Relaxed structures: amorphous SiO2/HfO2 with an oxide layer of 50% In and 50% W

Each slab has the added oxide between SiO2 below and HfO2 above. Learned potentials melted, quenched and relaxed it. DFT then relaxed only its middle, for up to 12 steps.

A slab (Hf24In4O114Si24W4), relaxed in r2SCAN:
170
Lattice="10.5 0 0 0 10.5 0 0 0 30" pbc="T T F"
O 8.751 1.072 5.266
O 0.899 1.515 5.383
O 9.747 3.645 5.473
O 7.981 8.925 5.543
O 6.188 0.344 5.744
O 9.071 6.394 5.75
O 3.649 1.097 5.798
Si 9.928 2.061 5.854
Si 7.746 10.481 5.983
O 7.373 4.471 6.122
Si 8.949 4.845 6.255
Si 2.13 1.106 6.381
Si 8.864 7.868 6.425
O 10.311 8.581 6.504
Si 5.07 1.144 6.596
O 5.533 2.681 6.762
O 1.906 10.106 6.958
Si 6.373 3.944 7.273
O 9.815 1.931 7.483
O 2.064 2.247 7.515
O 8.029 0.079 7.589
O 5.334 5.141 7.614
Si 0.784 9.171 7.641
O 9.45 4.824 7.812
O 8.181 7.773 7.91
O 4.922 0.519 8.096
O 1.421 7.861 8.327
Si 9.256 0.728 8.421
O 7.304 3.575 8.566
O 10.433 10.126 8.653
O 3.167 4.187 8.763
Si 4.35 5.271 8.882
Si 2.384 2.801 8.978
O 3.718 6.763 8.962
Si 8.527 4.509 9.117
Si 8.019 7.476 9.487
Si 4.648 0.899 9.626
Si 2.277 7.276 9.58
O 7.92 5.889 9.664
O 8.738 1.245 9.837
O 3.24 1.672 9.764
O 1.075 2.991 9.86
O 5.252 4.94 10.172
O 9.289 8.136 10.249
O 5.734 1.884 10.311
O 1.593 5.958 10.287
O 9.289 3.939 10.407
O 6.706 7.976 10.364
O 4.635 10.031 10.493
O 2.377 8.287 10.822
Si 0.12 3.34 11.097
Si 8.8 1.224 11.46
Si 5.045 4.962 11.764
Si 1.933 5.522 11.818
Si 9.291 8.716 11.774
O 10.169 1.998 11.897
Si 5.98 2.102 11.909
O 8.679 10.2 11.915
O 3.454 5.019 12.027
Si 6.609 7.655 11.975
O 0.881 4.326 12.145
Si 4.554 9.989 12.1
O 7.559 1.974 12.153
O 0.298 8.848 12.249
O 5.878 6.25 12.315
O 5.56 3.575 12.406
O 8.136 7.795 12.538
Si 1.881 8.482 12.459
O 5.111 0.921 12.659
O 5.615 8.817 12.697
O 3.117 9.616 12.668
O 1.818 6.799 12.821
O 1.716 8.641 14.25
O 6.626 7.037 14.938
O 7.156 10.312 14.948
O 10.081 0.423 15.067
O 0.057 6.266 15.132
In 5.688 8.879 15.103
O 9.726 3.462 15.195
O 2.98 5.888 15.181
W 1.616 7.08 15.184
O 3.003 2.386 15.274
In 0.828 2.274 15.363
O 4.041 10.058 15.607
W 8.602 0.093 16.008
O 5.462 4.687 16.045
W 3.591 1.075 16.466
W 6.407 6.114 16.497
In 3.363 4.485 16.71
In 10.018 4.818 16.689
O 5.114 1.918 16.824
O 1.655 7.62 16.848
O 5.21 7.575 16.825
O 1.416 3.82 16.949
O 1.708 1.113 16.978
O 8.325 1.551 16.958
O 8.159 6.039 17
O 8.663 9.111 16.989
O 3.596 0.742 18.43
O 6.066 5.83 18.384
O 3.408 3.302 18.543
O 10.017 3.439 18.539
O 3.229 5.988 18.513
O 10.376 6.103 18.496
Hf 1.295 2.307 18.71
O 6.817 3.351 18.677
Hf 8.743 7.639 18.718
O 3.266 8.624 18.707
O 10.474 8.655 18.698
O 6.735 0.778 18.839
O 10.22 0.972 18.754
O 6.806 8.324 18.817
Hf 8.432 2.124 19.05
Hf 5.152 2.172 19.019
Hf 1.605 7.496 18.982
Hf 4.931 7.509 18.995
Hf 6.738 4.807 20.141
Hf 10.189 4.844 20.148
O 1.456 3.748 20.201
Hf 3.262 4.771 20.164
Hf 6.835 9.901 20.246
Hf 3.292 10.102 20.18
Hf 10.374 10.088 20.198
O 8.441 6.244 20.325
O 8.653 8.95 20.342
O 5.021 3.704 20.44
O 1.647 1.062 20.462
O 8.493 3.702 20.503
O 1.59 8.972 20.524
O 5.014 8.971 20.468
O 1.52 6.237 20.618
O 4.957 6.247 20.634
O 8.527 0.948 20.69
O 4.905 1.019 20.677
O 3.258 5.119 22.289
O 6.759 5.12 22.287
O 10.266 5.126 22.292
O 3.259 10.37 22.284
O 6.763 10.369 22.285
O 10.258 10.375 22.287
O 3.26 2.396 22.481
O 6.762 2.396 22.481
O 10.261 2.403 22.478
O 3.261 7.645 22.483
O 6.762 7.646 22.481
O 10.262 7.652 22.48
Hf 1.509 1.285 22.767
Hf 5.01 1.283 22.768
Hf 8.513 1.284 22.77
Hf 1.511 6.533 22.775
Hf 5.011 6.532 22.772
Hf 8.513 6.535 22.771
Hf 3.26 3.868 23.872
Hf 6.762 3.867 23.87
Hf 10.262 3.869 23.873
Hf 3.262 9.119 23.869
Hf 6.763 9.119 23.87
Hf 10.262 9.121 23.871
O 5.009 5.161 24.245
O 8.508 5.161 24.242
O 1.51 10.414 24.239
O 5.011 10.412 24.241
O 8.509 10.412 24.245
O 1.509 2.72 24.296
O 5.011 2.72 24.295
O 8.513 2.72 24.298
O 1.511 5.162 24.252
O 1.511 7.973 24.299
O 5.012 7.971 24.295
O 8.513 7.97 24.298

A slab (Hf24In4O114Si24W4), relaxed in r2SCAN:
170
Lattice="10.5 0 0 0 10.5 0 0 0 31" pbc="T T F"
O 8.5 3.417 5.389
O 6.526 1.433 5.907
Si 7.221 2.867 6.309
O 3.839 0.305 6.477
O 5.876 3.805 6.521
Si 9.366 3.855 6.778
Si 5.399 0.698 6.873
O 9.153 5.465 6.931
O 0.466 3.497 6.998
O 6.089 9.77 7.141
O 1.533 9.385 7.328
Si 2.679 0.043 7.625
O 3.312 3.668 7.622
O 8.234 2.994 7.661
O 7.688 7.738 7.719
Si 4.943 3.433 7.832
O 1.906 1.447 7.857
Si 1.785 3.06 7.923
O 5.182 1.82 8.064
Si 8.811 6.591 8.052
O 10.291 7.312 8.244
Si 6.584 8.789 8.309
Si 1.046 8.331 8.507
O 5.242 8.067 8.931
O 5.672 4.279 9.012
O 2.461 7.602 8.95
O 3.459 9.999 8.971
O 8.081 5.749 9.249
O 1.367 3.552 9.42
O 7.314 9.8 9.357
Si 3.756 8.474 9.502
O 0.505 9.265 9.721
Si 6.796 5.005 9.924
O 7.6 3.914 10.764
O 5.968 6.094 10.831
Si 1.275 4.158 10.958
Si 7.528 9.525 10.961
O 10.216 4.626 11.061
O 3.907 8.008 11.065
O 2.224 5.441 11.231
O 8.923 8.692 11.207
Si 10.391 9.393 11.189
O 10.171 0.428 11.568
O 7.565 0.506 11.559
Si 5.356 7.349 11.605
O 6.376 8.588 11.642
Si 8.873 4.071 11.748
O 1.555 3.013 12.104
O 9.119 2.605 12.32
O 0.98 8.765 12.299
Si 8.871 1.035 12.395
In 2.434 6.78 12.736
O 6.229 3.698 12.881
O 8.472 5.052 12.989
O 4.718 6.806 13.039
O 1.787 0.642 13.279
Si 1.749 2.256 13.523
Si 1.431 9.637 13.672
O 8.806 0.456 13.84
O 3.241 2.636 14.102
O 2.78 8.757 14.085
O 5.941 1.286 14.169
W 7.117 4.384 14.158
O 1.346 6.12 14.255
O 0.604 2.59 14.64
O 6.702 6.176 14.658
Si 5.26 6.896 14.665
O 0.364 9.478 14.812
O 5.262 8.514 14.892
O 8.195 3.232 15.008
W 4.7 2.041 15.161
O 3.789 0.312 15.299
O 5.533 3.721 15.297
Si 3.837 9.215 15.339
In 7.611 0.411 15.473
O 4.202 6.154 15.566
Si 0.732 6.029 15.726
O 10.143 4.83 15.781
O 8.428 9.088 15.946
Si 9.999 8.9 16.069
W 10.035 2.963 16.193
O 10.468 7.351 16.263
O 9.246 1.4 16.421
O 6.003 1.276 16.607
O 3.506 8.694 16.808
O 3.837 2.623 16.892
O 1.871 5.749 16.904
In 3.852 4.737 16.998
O 0.872 2.816 17.345
O 0.166 9.666 17.357
O 8.719 3.6 17.684
O 7.325 5.967 17.834
O 5.605 3.965 18.071
O 3.339 0.598 18.29
Hf 5.214 1.772 18.364
W 7.351 4.421 18.535
Hf 4.066 9.339 18.642
In 1.791 1.785 18.92
Hf 1.603 6.375 18.875
Si 10.202 9.574 18.896
O 5.827 10.221 18.933
O 3.106 4.885 19.087
O 8.637 9.716 19.124
O 0.066 5.236 19.235
O 6.878 2.345 19.405
O 3.295 7.605 19.402
O 0.317 8.114 19.454
O 0.478 0.241 19.732
O 3.747 2.38 20.093
O 7.139 7.752 20.107
O 0.451 2.76 20.202
O 7.337 4.759 20.372
Hf 7.251 9.761 20.548
O 3.768 9.777 20.674
Hf 3.733 4.36 20.962
O 1.611 6.208 21.012
Hf 0.156 4.608 21.083
O 8.517 0.826 21.279
O 4.877 6.036 21.288
Hf 7.19 2.435 21.368
Hf 3.692 7.844 21.41
O 5.936 0.771 21.452
Hf 10.477 1.387 21.53
Hf 6.988 6.576 21.52
Hf 0.055 7.705 21.485
O 9.285 6.108 21.61
Hf 3.845 1.037 21.672
O 1.902 0.937 21.864
O 9.131 3.282 21.936
O 5.362 3.4 21.926
O 8.957 8.818 21.92
O 2.052 3.881 21.95
O 5.595 8.48 21.981
O 1.873 8.569 22.026
O 0.223 2.164 23.578
O 3.72 2.157 23.579
O 7.217 2.16 23.582
O 0.221 7.414 23.578
O 3.722 7.408 23.57
O 7.221 7.412 23.575
O 0.22 4.691 23.776
O 3.721 4.683 23.766
O 7.223 4.687 23.769
O 0.223 9.94 23.765
O 3.723 9.935 23.773
O 7.223 9.94 23.767
Hf 1.968 3.572 24.061
Hf 5.471 3.568 24.06
Hf 8.972 3.574 24.063
Hf 1.971 8.822 24.056
Hf 5.473 8.822 24.057
Hf 8.973 8.823 24.057
Hf 0.223 0.907 25.159
Hf 3.722 0.906 25.163
Hf 7.223 0.905 25.163
Hf 0.222 6.161 25.163
Hf 3.722 6.156 25.154
Hf 7.222 6.158 25.158
O 1.968 2.199 25.535
O 5.467 2.201 25.539
O 8.974 2.199 25.533
O 1.974 7.451 25.529
O 5.471 7.45 25.528
O 8.971 7.453 25.531
O 1.974 5.01 25.587
O 5.472 5.009 25.58
O 8.969 5.011 25.591
O 1.97 10.257 25.585
O 5.475 10.259 25.584
O 8.973 10.258 25.585

A slab (Hf24In4O114Si24W4), relaxed in r2SCAN:
170
Lattice="10.5 0 0 0 10.5 0 0 0 30" pbc="T T F"
O 1.021 2.878 5.41
O 8.848 3.365 5.389
O 9.662 0.844 5.54
O 8.934 8.699 5.537
O 3.728 3.622 5.575
O 1.872 5.429 5.596
O 8.555 5.945 5.619
O 5.6 1.878 5.878
Si 10.038 2.383 5.929
O 6.349 4.383 5.871
Si 2.183 3.877 6.005
Si 7.954 4.515 6.136
O 3.03 7.819 6.224
Si 5.149 3.364 6.323
Si 9.135 7.288 6.338
Si 8.817 10.15 6.272
O 4.617 9.996 6.392
O 7.244 10.468 6.388
O 0.26 7.228 6.516
Si 1.817 6.752 6.551
Si 5.798 0.552 6.768
Si 4.233 8.568 7.058
O 5.679 7.827 7.253
O 10.024 2.492 7.557
O 2.139 3.711 7.626
O 8.223 7.359 7.697
O 8.171 4.303 7.751
O 9.385 9.998 7.773
O 4.959 3.397 7.951
O 2.187 6.271 8.063
O 5.723 0.973 8.35
Si 6.803 7.678 8.422
Si 9.48 3.697 8.499
O 0.044 4.913 8.602
O 3.749 8.803 8.572
O 1.15 9.013 8.57
Si 1.66 4.864 8.658
Si 5.38 2.348 9.129
Si 10.202 9.527 9.054
O 6.909 8.991 9.337
O 6.342 6.469 9.454
Si 2.48 8.977 9.477
O 0.127 0.431 9.891
O 9.162 3.032 9.926
O 4.106 2.071 10.053
O 6.557 2.852 10.135
O 2.094 4.634 10.179
O 9.312 8.767 10.174
O 2.618 10.334 10.316
O 2.294 7.83 10.569
Si 7.763 8.95 10.738
Si 7.899 3.398 10.857
Si 1.293 0.487 11.001
O 7.914 5.003 10.954
Si 6.808 6.173 10.997
O 7.444 7.554 11.533
O 1.965 1.842 11.569
Si 3.584 2.13 11.565
Si 2.441 4.748 11.743
O 7.273 10.151 11.661
O 3.622 3.679 12.047
O 5.693 5.628 12.051
O 3.184 6.163 12.113
Si 2.903 7.756 12.053
O 0.808 10.079 12.236
O 8.167 2.841 12.371
O 4.11 8.667 12.495
O 4.522 1.31 12.63
O 1.278 4.685 12.864
In 5.696 9.946 12.994
O 1.585 7.807 13.108
Si 0.674 9.142 13.523
O 10.471 1.843 13.57
Si 5.455 5.157 13.593
O 5.751 3.531 13.736
W 8.796 2.216 14.014
O 9.674 8.994 14.04
O 7.565 0.868 14.215
In 2.152 5.867 14.269
O 6.62 6.016 14.401
O 4.139 5.456 14.468
O 6.743 8.851 14.459
W 4.655 2.256 14.625
O 2.9 2.432 14.59
O 1.518 9.779 14.772
O 4.972 0.49 15.009
In 1.186 1.282 15.239
O 8.825 3.465 15.249
Hf 8.363 9.758 15.403
O 1.613 7.115 15.744
O 9.474 1.044 15.792
W 6.505 7.256 15.767
O 5.058 2.822 16.226
O 8.138 7.83 16.212
O 4.992 8.191 16.267
W 1.636 8.655 16.702
O 1.06 2.57 16.779
O 2.816 10.059 16.775
O 0.005 9.171 16.993
Hf 4.874 10.085 17.045
O 6.961 10.228 17.015
O 6.424 6.108 17.139
Hf 9.284 2.55 17.427
O 7.364 2.797 17.487
O 4.068 1.34 18.158
O 2.258 7.953 18.25
Hf 5.649 2.842 18.346
O 3.765 3.902 18.324
Hf 2.124 2.621 18.536
O 9.147 4.576 18.466
O 8.985 0.767 18.595
In 7.468 5.786 18.938
O 5.243 9.605 18.936
O 0.088 2.619 19.008
O 7.9 8.03 19.026
Hf 7.313 10.112 19.07
O 5.89 4.503 19.56
O 1.86 1.019 19.706
O 6.172 1.319 19.664
O 1.75 4.173 19.856
O 0.513 6.613 20.108
Hf 4.155 0.652 20.156
Hf 10.264 0.9 20.239
Hf 10.21 4.385 20.21
Hf 3.892 4.542 20.23
O 0.497 9.266 20.18
Hf 2.078 7.926 20.25
Hf 9.46 7.919 20.333
O 3.724 2.589 20.735
O 8.629 5.999 20.743
O 3.294 6.351 20.77
O 3.279 9.498 20.823
O 8.574 9.851 20.751
O 9.171 2.648 20.87
O 4.706 0.903 22.437
O 9.953 0.901 22.418
O 4.704 4.402 22.437
O 9.954 4.396 22.422
O 4.706 7.897 22.436
O 9.954 7.901 22.42
O 2.178 0.9 22.625
O 7.425 0.897 22.621
O 2.179 4.396 22.627
O 7.424 4.398 22.615
O 2.18 7.901 22.626
O 7.425 7.897 22.612
Hf 3.296 2.647 22.923
Hf 8.542 2.648 22.9
Hf 3.297 6.149 22.92
Hf 8.544 6.147 22.899
Hf 8.542 9.647 22.899
Hf 3.294 9.65 22.919
Hf 0.701 0.897 24.008
Hf 5.961 0.896 24.019
Hf 0.705 4.395 24.01
Hf 5.961 4.397 24.016
Hf 0.705 7.898 24.007
Hf 5.963 7.895 24.014
O 1.853 2.645 24.444
O 7.109 2.648 24.433
O 9.911 2.647 24.375
O 4.667 2.651 24.396
O 1.852 6.148 24.436
O 4.665 6.149 24.396
O 7.11 6.147 24.43
O 9.912 6.148 24.374
O 1.85 9.648 24.44
O 7.109 9.642 24.433
O 4.665 9.65 24.391
O 9.909 9.653 24.373

A slab (Hf24In4O114Si24W4), relaxed in r2SCAN:
170
Lattice="10.5 0 0 0 10.5 0 0 0 30" pbc="T T F"
O 0.058 4.29 5.18
O 0.013 8.662 5.172
O 9.067 2.102 5.288
O 8.322 10.027 5.251
O 1.52 6.485 5.423
O 8.272 7.332 5.446
O 2.605 4.09 5.545
O 2.578 8.879 5.512
O 6.614 1.457 5.569
O 8.034 4.657 5.642
Si 9.26 3.594 5.849
Si 9.034 8.709 5.821
Si 8.101 0.973 5.925
Si 1.323 4.971 5.92
Si 1.286 8.006 5.9
O 4.821 10.1 5.935
O 4.25 2.17 6.029
O 4.728 7.453 6.066
Si 5.319 1.043 6.425
O 4.949 4.838 6.367
Si 8.076 6.075 6.449
Si 3.943 8.838 6.362
Si 3.852 3.66 6.457
Si 5.199 6.271 7.072
O 6.773 6.34 7.333
O 9.126 8.83 7.446
O 8.233 0.871 7.547
O 9.481 3.463 7.466
O 1.112 4.947 7.548
O 9.29 6.03 7.531
O 1.049 8.034 7.513
O 3.565 8.89 7.941
O 5.707 0.946 8.015
O 3.523 3.583 8.017
Si 10.117 4.784 8.17
Si 10.39 8.672 8.448
O 4.507 6.543 8.519
Si 7.152 0.854 8.766
O 1.491 1.993 8.794
O 0.198 10.186 8.885
Si 3.932 7.93 9.159
Si 2.888 2.774 9.289
O 7.262 9.921 9.525
Si 0.547 1.033 9.665
O 10.153 4.782 9.759
O 10.459 7.729 9.788
O 3.872 1.699 9.925
O 7.173 1.938 9.95
O 2.594 7.787 10.017
O 9.726 1.857 10.07
O 4.946 8.727 10.097
O 2.544 3.88 10.483
Si 6.366 9.216 10.701
Si 1.232 7.508 10.801
Si 8.418 2.26 10.92
O 1.327 0.589 11.01
O 8.193 3.841 11.173
O 7.121 7.904 11.192
Si 9.519 4.768 11.252
O 1.567 6.083 11.5
In 4.27 0.753 11.637
Si 2.583 4.86 11.748
O 9.455 6.204 11.888
O 6.015 10.256 11.887
O 0.978 8.594 11.988
O 10.42 3.815 12.234
O 4.11 5.245 12.244
O 8.558 1.42 12.315
Si 1.45 10.131 12.307
In 8.43 7.722 12.615
O 4.768 2.482 12.729
O 2.932 10.29 12.845
O 2.154 4.22 13.232
O 0.289 0.134 13.331
Si 9.255 0.532 13.452
W 4.834 4.035 13.534
O 8.372 9.622 13.622
Si 0.606 3.989 13.667
O 6.474 4.461 13.668
O 8.107 6.7 14.399
O 0.502 2.617 14.519
O 10.382 5.123 14.599
O 8.973 1.149 14.948
O 5.975 1.274 15.151
O 4.259 3.755 15.235
Hf 7.033 10.247 15.156
O 5.528 9.019 15.547
W 9.159 6.097 15.686
O 10.425 7.323 16.116
O 2.953 7.944 16.078
W 10.354 2.044 16.208
In 4.63 2.064 16.462
O 8.508 4.692 16.657
O 0.75 0.621 16.755
O 0.751 3.429 16.931
O 8.104 7.273 16.946
W 4.316 8.573 16.871
O 7.941 10.093 16.934
O 3.805 0.006 17.049
O 5.241 7.022 17.301
O 9.009 2.188 17.42
In 9.589 8.822 17.386
O 6.269 2.237 17.814
O 3.145 2.436 17.885
Hf 7.744 3.59 18.403
Hf 2.422 0.529 18.512
Hf 6.835 7.263 18.525
O 5.981 9.226 18.526
Hf 7.104 0.511 18.693
Hf 1.848 3.843 18.696
O 3.179 5.488 18.662
O 0.71 8.777 18.674
O 3.41 8.544 18.756
O 0.585 5.644 18.881
O 7.68 5.483 19.115
O 1.076 1.988 19.195
Hf 1.941 7.129 19.279
O 9.067 10.447 19.276
O 8.694 7.75 19.519
O 7.827 2.091 19.705
O 9.525 3.786 19.799
O 3.705 0.405 19.901
O 5.429 7.082 20.078
Hf 9.799 1.727 20.153
Hf 9.486 5.795 20.213
Hf 4.378 5.335 20.335
Hf 4.782 9.235 20.347
Hf 9.931 9.042 20.53
O 6.366 0.038 20.59
O 6.004 4.056 20.555
O 2.544 3.949 20.693
O 0.834 10.44 20.76
O 0.417 7.303 20.855
O 2.846 6.712 21.048
O 8.618 1.219 21.808
O 0.451 2.024 21.936
O 0.151 5.095 22.03
O 3.459 9.457 21.976
O 8.464 6.219 22.142
O 8.637 9.05 22.198
O 5.048 5.433 22.258
O 5.952 8.807 22.339
Hf 1.841 0.257 22.539
Hf 1.555 3.602 22.504
Hf 6.539 3.915 22.525
Hf 6.981 0.153 22.607
O 5.845 1.993 22.68
Hf 1.447 6.864 22.761
O 0.989 8.832 22.876
O 2.868 2.153 23.031
Hf 7.119 7.336 23.287
Hf 9.539 1.838 23.45
O 2.483 5.059 23.51
O 8.172 3.333 23.571
Hf 9.328 5.146 23.667
Hf 4.327 8.973 23.742
Hf 9.712 9.117 23.908
O 7.049 5.409 23.973
O 3.031 7.386 23.968
O 8.361 0.294 24.115
O 0.36 0.388 24.06
Hf 4.454 1.743 24.112
O 0.135 3.526 24.092
Hf 4.337 5.646 24.073
O 5.645 0.054 24.233
O 10.411 6.806 24.153
O 3.132 0.035 24.272
O 5.416 7.359 24.506
O 4.785 3.693 24.587
O 8.178 8.094 24.68

A slab (Hf24In4O114Si24W4), relaxed in r2SCAN:
170
Lattice="10.5 0 0 0 10.5 0 0 0 30" pbc="T T F"
O 4.976 3.59 5.339
O 7.311 4.863 5.391
O 5.118 6.359 5.399
O 5.819 0.955 5.54
O 6.064 8.851 5.451
O 8.697 2.614 5.645
O 8.28 0.032 5.672
O 0.345 1.408 5.718
O 3.318 1.573 5.817
Si 5.746 4.946 5.856
Si 4.845 2.131 6.091
O 9.864 5.05 6.149
Si 5.002 7.804 6.129
O 3.46 8.271 6.054
Si 6.719 10.214 6.076
Si 9.296 1.217 6.221
Si 8.514 4.124 6.203
Si 1.825 1.175 6.395
O 1.703 10.051 6.401
O 1.164 7.209 6.606
Si 2.095 8.552 6.881
Si 0.31 5.913 7.18
O 5.679 4.941 7.488
O 5.481 2.404 7.601
O 1.847 2.175 7.683
O 7.958 3.794 7.699
O 5.318 7.782 7.729
O 6.62 9.999 7.713
O 9.252 0.925 7.851
O 1.253 4.799 7.913
Si 6.4 3.652 8.172
O 9.771 6.56 8.206
O 2.117 8.838 8.48
Si 1.799 3.466 8.662
Si 5.643 9.071 8.662
O 8.858 8.914 8.88
O 4.357 10.012 8.98
Si 8.929 0.038 9.159
Si 9.425 7.499 9.448
O 3.197 3.746 9.457
Si 2.866 9.773 9.544
O 6.546 3.689 9.741
O 2.239 0.702 9.89
O 0.791 2.867 9.871
O 7.644 0.576 10.018
O 10.215 0.339 10.084
O 6.068 8.499 10.12
O 8.295 6.687 10.263
Si 0.896 1.366 10.497
O 0.175 7.729 10.473
O 2.764 8.914 10.873
Si 3.404 3.868 11.1
Si 6.409 3.831 11.329
O 4.907 4.368 11.549
Si 7.272 0.853 11.591
O 2.387 5.021 11.573
O 3.172 2.461 11.837
Si 8.088 6.404 11.841
Si 5.976 8.591 11.753
O 6.621 2.311 11.872
O 7.473 4.9 11.982
Si 0.176 7.782 12.095
O 6.286 10.157 12.1
O 0.749 1.231 12.151
O 8.635 0.818 12.429
O 7.061 7.55 12.369
O 4.551 8.167 12.439
Si 3.019 8.73 12.431
O 9.571 6.655 12.56
O 10.244 9.242 12.579
O 1.741 7.58 12.74
Si 10.076 0.313 12.895
O 2.771 9.958 13.37
In 2.938 1.45 13.546
In 2.441 5.607 13.452
O 10.157 0.532 14.474
O 4.204 6.066 14.457
O 4.6 1.779 14.883
O 1.447 4.874 14.981
O 1.678 2.005 15.074
O 4.106 8.649 15.756
O 9.027 8.463 15.903
W 0.177 1.524 15.997
W 4.309 6.972 16.036
O 9.027 2.352 16.091
O 8.294 5.815 16.312
W 4.844 1.96 16.637
Hf 1.978 4.51 16.8
O 3.469 3.172 16.897
O 6.238 3.027 16.976
O 2.929 6.357 17.004
O 5.74 6.592 17.039
O 0.498 0.185 17.085
O 5.377 0.27 17.053
W 9.033 7.264 17.108
O 0.695 2.999 17.21
In 8.317 3.935 17.194
O 0.198 6.452 17.246
O 7.728 7.621 18.445
O 4.537 1.667 18.842
O 9.6 4.343 18.824
O 9.963 8.467 18.821
O 1.791 4.786 18.909
O 7.16 4.777 18.852
O 2.098 8.585 18.91
O 1.88 1.369 19.041
O 7.069 1.483 19.049
O 9.854 1.359 19.131
O 4.661 4.873 19.09
O 5.002 8.426 19.054
Hf 5.806 10.346 19.074
Hf 5.948 6.546 19.189
In 0.925 6.8 19.173
Hf 0.778 10.154 19.288
Hf 0.651 3.015 19.381
Hf 5.948 3.192 19.442
O 7.433 9.871 20.252
Hf 8.65 8.247 20.421
Hf 8.493 1.283 20.514
Hf 3.245 1.432 20.54
Hf 8.566 4.837 20.525
Hf 3.268 4.919 20.543
Hf 3.419 8.434 20.466
O 7.393 6.596 20.69
O 2.295 6.692 20.725
O 2.162 3.171 20.812
O 9.959 6.536 20.818
O 2.199 10.148 20.836
O 4.737 10.324 20.817
O 7.411 3.154 20.851
O 4.745 6.645 20.939
O 9.935 10.034 20.94
O 4.69 3.096 21.011
O 9.943 3.141 21.029
O 3.575 1.374 22.626
O 8.826 1.37 22.625
O 3.577 4.867 22.621
O 8.825 4.872 22.621
O 3.575 8.383 22.618
O 8.823 8.382 22.617
O 0.85 1.372 22.825
O 6.101 1.369 22.815
O 0.847 4.869 22.818
O 6.099 4.865 22.822
O 0.848 8.373 22.815
O 6.097 8.368 22.818
Hf 4.982 3.115 23.112
Hf 10.234 3.119 23.113
Hf 4.988 6.617 23.108
Hf 10.235 6.622 23.105
Hf 4.982 10.119 23.107
Hf 10.232 10.122 23.11
Hf 2.319 1.37 24.212
Hf 7.565 1.366 24.207
Hf 2.32 4.869 24.204
Hf 7.57 4.866 24.206
Hf 2.319 8.374 24.202
Hf 7.57 8.371 24.204
O 1.169 3.123 24.639
O 3.61 3.121 24.584
O 6.418 3.114 24.637
O 8.858 3.121 24.581
O 1.173 6.622 24.627
O 3.612 6.623 24.574
O 6.423 6.617 24.633
O 8.862 6.623 24.574
O 1.166 10.119 24.636
O 3.608 10.122 24.58
O 6.415 10.119 24.633
O 8.857 10.118 24.582
